Relaxed structures: bilayer NiTe2

The layers stand free in vacuum.

The bilayer (2 Ni and 4 Te atoms), relaxed in r2SCAN+rVV10:
6
Lattice="3.7984 0 0 -1.8992 3.2895 0 0 0 22.68" pbc="T T F"
Te 1.899 1.097 7.306
Ni 0 0 8.656
Te 0 2.193 9.959
Te 1.899 1.097 12.721
Ni 0 0 14.024
Te 0 2.193 15.374

One layer alone (1 Ni and 2 Te atoms), relaxed in r2SCAN+rVV10:
3
Lattice="3.7984 0 0 -1.8992 3.2895 0 0 0 22.68" pbc="T T F"
Te 1.899 1.097 12.706
Ni 0 0 14.04
Te 0 2.193 15.374
